Relaxed structures from a DFT study of a vacancy of Hf next to interstitial H in HfSiO4 (I41/amd)

They can include metastable forms, forms that only their symmetry keeps from distorting, and reference structures, such as a clean host or a free molecule. Many lattices were held, and may come from another functional. Learned potentials proposed many of the starting structures, and made any amorphous part.

A supercell with the defect (1 H, 15 Hf, 64 O and 16 Si atoms, charge -3), relaxed in r2SCAN:
96
Lattice="-6.5812 -6.5812 -5.9708 -6.5812 6.5812 5.9708 -6.5812 6.5812 -5.9708" pbc="T T T"
O -13.183 0.425 -10.79
Si -13.197 1.644 -9.709
O -14.395 1.645 -8.605
O -11.961 1.643 -8.637
Hf -9.835 1.642 -8.26
O -9.87 -2.859 -7.787
O -9.865 -0.431 -7.799
O -16.444 3.736 -7.803
O -9.863 3.715 -7.797
O -13.148 3.725 -7.123
Si -9.874 -1.64 -6.718
Hf -13.155 1.647 -6.732
Si -16.457 4.931 -6.715
Si -9.872 4.925 -6.717
O -8.678 1.612 -6.31
O -11.054 1.656 -6.302
H -7.739 1.36 -6.231
O -11.094 -1.637 -5.651
O -8.681 -1.65 -5.627
O -17.652 4.941 -5.626
O -15.236 4.925 -5.647
O -11.093 4.924 -5.65
O -8.678 4.94 -5.627
Hf -6.587 -1.553 -5.274
Hf -6.585 4.837 -5.281
Si -9.883 1.635 -5.194
Hf -13.162 4.95 -5.217
O -6.601 -3.713 -4.814
O -13.115 0.427 -4.8
O -13.117 2.869 -4.803
O -13.186 7.013 -4.839
O -6.657 0.345 -4.622
O -6.616 2.973 -4.583
O -16.522 6.999 -4.175
O -9.827 6.988 -4.183
O -9.864 0.421 -4.133
O -9.849 2.86 -4.143
Hf -9.867 -1.676 -3.726
Si -13.147 1.649 -3.734
Si -6.586 1.648 -3.72
Hf -16.463 4.929 -3.733
Hf -9.863 4.961 -3.728
Si -13.181 8.228 -3.714
O -7.819 -1.691 -3.283
O -5.347 -1.666 -3.29
O -14.379 4.926 -3.332
O -11.953 4.955 -3.319
O -7.822 4.989 -3.279
O -5.342 4.98 -3.282
O -11.84 8.226 -2.882
O -14.512 8.225 -2.849
O -14.381 1.652 -2.684
O -11.923 1.655 -2.675
O -7.8 1.645 -2.596
O -5.363 1.629 -2.619
Si -6.582 -1.653 -2.247
Hf -9.862 1.645 -2.221
Hf -3.297 1.643 -2.242
Si -13.172 4.944 -2.221
Si -6.582 4.948 -2.248
Hf -9.994 8.225 -2.175
O -9.882 -0.426 -1.809
O -3.286 -0.438 -1.817
O -9.883 3.716 -1.812
O -9.864 6.135 -1.832
O -6.587 -0.438 -1.166
O -13.155 3.66 -1.219
O -6.583 3.728 -1.171
O -13.215 6.081 -1.112
O -6.571 6.148 -1.146
O -13.189 10.391 -1.114
Hf -13.174 1.649 -0.735
Hf -6.585 1.645 -0.735
Si -9.878 4.939 -0.746
O -2.093 1.646 -0.355
O -10.987 8.223 -0.366
O -11.092 1.647 -0.348
O -8.675 1.646 -0.312
O -4.507 1.644 -0.318
O -8.554 8.228 -0.242
O -11.076 4.936 0.341
O -8.658 4.942 0.324
Si -9.9 1.646 0.745
Si -9.852 8.226 0.737
Si -3.286 1.644 0.754
Hf -6.581 4.925 0.752
O -6.605 2.862 1.131
O -9.943 2.875 1.796
O -3.246 2.881 1.788
O -9.865 7.014 1.842
O -9.87 9.437 1.843
Hf -9.878 4.942 2.238
O -7.796 4.948 2.638
O -5.37 4.926 2.644
Si -6.585 4.942 3.747
O -6.575 6.233 4.737

A supercell with the defect (1 H, 15 Hf, 64 O and 16 Si atoms, charge -3), relaxed in HSE06:
96
Lattice="-6.5812 -6.5812 -5.9708 -6.5812 6.5812 5.9708 -6.5812 6.5812 -5.9708" pbc="T T T"
O -13.182 0.428 -10.792
Si -13.195 1.643 -9.709
O -14.391 1.644 -8.604
O -11.961 1.643 -8.637
Hf -9.831 1.642 -8.263
O -9.869 -2.856 -7.79
O -9.864 -0.433 -7.802
O -16.446 3.738 -7.805
O -9.862 3.716 -7.799
O -13.148 3.728 -7.123
Si -9.873 -1.64 -6.719
Hf -13.157 1.647 -6.735
Si -16.457 4.931 -6.715
Si -9.871 4.924 -6.717
O -8.689 1.61 -6.306
O -11.057 1.657 -6.302
H -7.755 1.362 -6.212
O -11.091 -1.637 -5.65
O -8.682 -1.648 -5.626
O -17.649 4.94 -5.624
O -15.238 4.925 -5.645
O -11.09 4.924 -5.649
O -8.68 4.937 -5.625
Hf -6.587 -1.548 -5.276
Hf -6.585 4.831 -5.281
Si -9.895 1.635 -5.191
Hf -13.161 4.948 -5.218
O -6.6 -3.716 -4.815
O -13.116 0.429 -4.802
O -13.119 2.867 -4.805
O -13.184 7.014 -4.844
O -6.658 0.348 -4.622
O -6.619 2.973 -4.578
O -16.519 7.001 -4.173
O -9.83 6.989 -4.184
O -9.868 0.423 -4.13
O -9.854 2.857 -4.139
Hf -9.865 -1.677 -3.727
Si -13.147 1.649 -3.734
Si -6.588 1.648 -3.717
Hf -16.464 4.929 -3.733
Hf -9.862 4.963 -3.728
Si -13.181 8.228 -3.719
O -7.818 -1.688 -3.283
O -5.349 -1.663 -3.291
O -14.376 4.925 -3.335
O -11.955 4.951 -3.323
O -7.822 4.987 -3.278
O -5.343 4.978 -3.282
O -14.513 8.224 -2.855
O -11.841 8.227 -2.885
O -14.38 1.652 -2.684
O -11.925 1.654 -2.674
O -7.8 1.643 -2.592
O -5.366 1.629 -2.616
Si -6.582 -1.652 -2.247
Hf -9.864 1.645 -2.219
Hf -3.297 1.643 -2.242
Si -13.171 4.934 -2.224
Si -6.582 4.947 -2.247
Hf -10.002 8.225 -2.176
O -9.882 -0.429 -1.81
O -3.286 -0.441 -1.819
O -9.883 3.718 -1.812
O -9.866 6.133 -1.835
O -6.586 -0.441 -1.163
O -13.156 3.654 -1.22
O -6.582 3.731 -1.168
O -13.21 6.064 -1.111
O -6.57 6.145 -1.145
O -13.186 10.406 -1.113
Hf -13.174 1.649 -0.732
Hf -6.584 1.645 -0.735
Si -9.878 4.94 -0.746
O -2.096 1.646 -0.357
O -10.972 8.223 -0.369
O -11.089 1.648 -0.349
O -8.677 1.646 -0.314
O -4.504 1.645 -0.322
O -8.55 8.229 -0.241
O -11.072 4.937 0.344
O -8.66 4.943 0.326
Si -9.898 1.647 0.745
Si -9.844 8.226 0.739
Si -3.287 1.644 0.753
Hf -6.58 4.926 0.751
O -6.603 2.86 1.127
O -9.94 2.873 1.798
O -3.247 2.88 1.787
O -9.864 7.017 1.844
O -9.87 9.435 1.845
Hf -9.878 4.943 2.238
O -7.793 4.949 2.635
O -5.372 4.929 2.641
Si -6.585 4.951 3.744
O -6.575 6.238 4.735

A supercell with the defect (1 H, 15 Hf, 64 O and 16 Si atoms, charge -3), relaxed in PBEsol:
96
Lattice="-6.5812 -6.5812 -5.9708 -6.5812 6.5812 5.9708 -6.5812 6.5812 -5.9708" pbc="T T T"
O -13.181 0.426 -10.802
Si -13.195 1.644 -9.708
O -14.395 1.645 -8.595
O -11.956 1.642 -8.627
Hf -9.835 1.64 -8.258
O -9.873 -2.862 -7.798
O -9.865 -0.43 -7.808
O -16.441 3.734 -7.812
O -9.861 3.711 -7.804
O -13.146 3.724 -7.115
Si -9.875 -1.642 -6.719
Hf -13.153 1.648 -6.73
Si -16.457 4.932 -6.715
Si -9.871 4.925 -6.716
O -8.663 1.588 -6.317
O -11.053 1.664 -6.312
H -7.745 1.217 -6.228
O -8.679 -1.653 -5.617
O -11.097 -1.637 -5.641
O -17.654 4.946 -5.617
O -15.233 4.924 -5.637
O -11.095 4.924 -5.638
O -8.676 4.943 -5.617
Hf -6.589 -1.561 -5.268
Hf -6.585 4.847 -5.278
Si -9.877 1.629 -5.198
Hf -13.162 4.952 -5.216
O -6.599 -3.708 -4.821
O -13.117 0.427 -4.809
O -13.119 2.873 -4.813
O -13.184 7.013 -4.849
O -6.674 0.349 -4.643
O -6.609 2.991 -4.573
O -16.522 6.997 -4.165
O -9.823 6.986 -4.173
O -9.868 0.416 -4.122
O -9.843 2.86 -4.138
Hf -9.87 -1.675 -3.726
Si -13.149 1.652 -3.734
Si -6.589 1.65 -3.723
Hf -16.463 4.93 -3.734
Hf -9.865 4.959 -3.728
Si -13.178 8.231 -3.716
O -7.82 -1.69 -3.295
O -5.347 -1.66 -3.302
O -14.381 4.93 -3.339
O -11.952 4.962 -3.323
O -7.826 4.997 -3.288
O -5.339 4.992 -3.291
O -11.83 8.228 -2.881
O -14.516 8.227 -2.849
O -14.385 1.658 -2.674
O -11.923 1.66 -2.664
O -7.804 1.643 -2.589
O -5.363 1.618 -2.613
Si -6.582 -1.651 -2.247
Hf -9.862 1.645 -2.222
Hf -3.3 1.643 -2.244
Si -6.582 4.95 -2.249
Si -13.175 4.958 -2.216
Hf -9.983 8.225 -2.179
O -9.882 -0.423 -1.818
O -3.287 -0.436 -1.827
O -9.885 3.715 -1.823
O -9.861 6.139 -1.841
O -6.589 -0.435 -1.155
O -13.153 3.671 -1.202
O -6.581 3.726 -1.165
O -13.23 6.102 -1.099
O -6.571 6.15 -1.135
O -13.185 10.382 -1.1
Hf -6.585 1.646 -0.737
Hf -13.173 1.653 -0.737
Si -9.879 4.94 -0.746
O -11.094 1.649 -0.358
O -2.09 1.648 -0.364
O -11 8.222 -0.38
O -8.671 1.649 -0.321
O -4.508 1.645 -0.329
O -8.557 8.232 -0.256
O -11.08 4.94 0.349
O -8.656 4.941 0.334
Si -9.899 1.648 0.746
Si -9.86 8.227 0.731
Si -3.286 1.644 0.755
Hf -6.581 4.925 0.752
O -6.603 2.866 1.121
O -9.947 2.88 1.805
O -3.24 2.883 1.798
O -9.865 7.013 1.847
O -9.877 9.439 1.849
Hf -9.875 4.943 2.238
O -7.797 4.945 2.631
O -5.369 4.925 2.637
Si -6.585 4.937 3.752
O -6.575 6.236 4.746

A supercell with the defect (1 H, 15 Hf, 64 O and 16 Si atoms, charge -3), relaxed in RPBE:
96
Lattice="-6.5812 -6.5812 -5.9708 -6.5812 6.5812 5.9708 -6.5812 6.5812 -5.9708" pbc="T T T"
O -13.184 0.42 -10.794
Si -13.199 1.642 -9.709
O -14.403 1.644 -8.604
O -11.956 1.64 -8.636
Hf -9.834 1.643 -8.256
O -9.874 -2.865 -7.789
O -9.86 -0.424 -7.795
O -16.44 3.73 -7.8
O -9.864 3.71 -7.795
O -13.145 3.719 -7.126
Si -9.874 -1.641 -6.719
Hf -13.159 1.646 -6.732
Si -16.455 4.933 -6.715
Si -9.871 4.926 -6.717
O -8.641 1.62 -6.307
O -11.049 1.66 -6.305
H -7.727 1.27 -6.22
O -11.099 -1.636 -5.65
O -8.673 -1.656 -5.629
O -17.656 4.948 -5.628
O -15.228 4.925 -5.646
O -11.098 4.925 -5.649
O -8.671 4.941 -5.629
Hf -6.585 -1.554 -5.277
Hf -6.583 4.837 -5.287
Si -9.866 1.633 -5.202
Hf -13.161 4.952 -5.214
O -6.599 -3.706 -4.813
O -13.12 0.423 -4.801
O -13.121 2.874 -4.804
O -13.187 7.009 -4.834
O -6.668 0.353 -4.649
O -6.604 2.979 -4.586
O -16.52 6.994 -4.175
O -9.827 6.983 -4.18
O -9.859 0.413 -4.138
O -9.843 2.864 -4.147
Hf -9.868 -1.676 -3.726
Si -6.586 1.648 -3.728
Si -13.149 1.65 -3.734
Hf -16.461 4.929 -3.733
Hf -9.864 4.959 -3.728
Si -13.181 8.229 -3.708
O -7.823 -1.689 -3.286
O -5.343 -1.659 -3.294
O -14.383 4.932 -3.326
O -11.947 4.963 -3.314
O -7.827 4.991 -3.281
O -5.335 4.99 -3.283
O -11.842 8.227 -2.866
O -14.512 8.228 -2.836
O -14.388 1.656 -2.682
O -11.92 1.656 -2.674
O -7.804 1.644 -2.602
O -5.359 1.617 -2.624
Si -6.582 -1.652 -2.248
Hf -9.86 1.645 -2.226
Hf -3.3 1.643 -2.245
Si -6.581 4.948 -2.25
Si -13.172 4.968 -2.213
Hf -9.996 8.225 -2.168
O -9.88 -0.419 -1.81
O -3.285 -0.43 -1.817
O -9.884 3.71 -1.813
O -9.858 6.142 -1.829
O -6.589 -0.432 -1.164
O -13.152 3.675 -1.21
O -6.578 3.721 -1.174
O -13.216 6.127 -1.114
O -6.572 6.152 -1.145
O -13.182 10.347 -1.115
Hf -13.174 1.65 -0.736
Hf -6.584 1.645 -0.735
Si -9.876 4.939 -0.746
O -2.088 1.649 -0.354
O -11.038 8.222 -0.364
O -11.098 1.647 -0.349
O -8.668 1.649 -0.312
O -4.512 1.645 -0.318
O -8.573 8.233 -0.253
O -11.081 4.937 0.339
O -8.65 4.939 0.325
Si -9.899 1.647 0.746
Si -9.88 8.227 0.728
Si -3.287 1.644 0.756
Hf -6.58 4.923 0.755
O -6.604 2.866 1.135
O -9.947 2.882 1.796
O -3.245 2.885 1.792
O -9.87 7.01 1.836
O -9.883 9.442 1.838
Hf -9.875 4.944 2.238
O -7.799 4.94 2.643
O -5.364 4.919 2.649
Si -6.584 4.918 3.755
O -6.576 6.222 4.742
